Relaxed surfaces of Na8SbBi3Nb4O24 (R3)

Miller indices refer to the conventional cell with roughly a = 10.9 Å, c = 15.6 Å. A slab's termination, or an adsorbate's site, needn't be the most stable one. Unless it was free, the lattice is the bulk crystal's, which may come from another functional.

A (0001) slab (6 Bi, 16 Na, 8 Nb, 48 O and 2 Sb atoms), relaxed in r2SCAN with the first 32 atoms held:
80
Lattice="10.917 0 0 -5.4585 9.4544 0 0 0 24.4196" pbc="T T F"
O 2.164 0.003 10.725
O 4.364 1.844 10.729
O 9.832 1.873 10.725
O 1.663 2.889 10.724
O 7.138 2.857 10.729
O -0.626 4.825 10.698
O 4.874 4.753 10.729
O 1.593 6.499 10.698
O -3.788 6.57 10.724
O -0.966 7.584 10.698
O 4.379 7.578 10.725
O 2.125 9.45 10.724
Na 0 0 11.786
Na 5.455 0.026 11.797
Na 2.753 4.717 11.797
Na 8.167 4.711 11.797
Na 2.759 1.606 12.625
Na 8.147 1.586 12.625
Na 0 6.303 12.623
Na 5.47 6.262 12.625
O -1.826 3.47 13.638
O 1.216 4.555 13.643
O -2.122 6.124 13.643
O 3.367 6.138 13.638
O 0.906 8.23 13.643
O -1.541 9.301 13.638
O 0.643 1.421 13.65
O 6.057 1.536 13.704
O 3.76 3.441 13.704
O 6.558 4.478 13.704
O -4.549 8.187 13.65
O 3.906 9.301 13.65
Na 0 0 7.668
Na 2.679 4.736 7.67
Na -2.696 4.766 7.67
Na 0.017 9.407 7.67
O 0.934 1.918 8.425
O 6.392 1.872 8.44
O -1.558 2.979 8.423
O 3.884 2.982 8.44
O 6.1 4.6 8.44
O 3.658 6.616 8.423
O -4.264 7.687 8.425
O -2.1 9.314 8.423
O 3.33 9.304 8.425
O 0.603 4.712 8.504
O -1.679 6.576 8.504
O 1.076 7.621 8.504
Bi 2.721 1.571 9.387
Bi 8.196 1.57 9.387
Bi 5.459 6.313 9.387
Sb 0 6.303 9.473
Nb -0.004 3.203 9.759
Nb 5.459 3.151 9.771
Nb 2.686 7.85 9.759
Nb -2.683 7.856 9.759
Bi 0.003 3.16 14.587
Bi -2.723 7.872 14.587
Bi 2.72 7.876 14.587
Sb 5.459 3.151 14.668
Nb 0 0 15.018
Nb 5.451 0.056 15.006
Nb 2.781 4.705 15.006
Nb 8.143 4.693 15.006
O -0.594 1.584 15.936
O 4.817 1.662 15.898
O 7.07 3.341 15.898
O 1.694 3.418 15.925
O -1.089 4.446 15.928
O 4.489 4.452 15.898
O -3.346 6.278 15.925
O 2.153 6.288 15.928
O 4.384 8.148 15.936
O -1.063 8.175 15.928
O -3.79 9.177 15.936
O 1.652 9.213 15.925
Na 0 6.303 16.607
Na 2.714 1.564 16.665
Na 8.206 1.568 16.665
Na 5.456 6.322 16.665
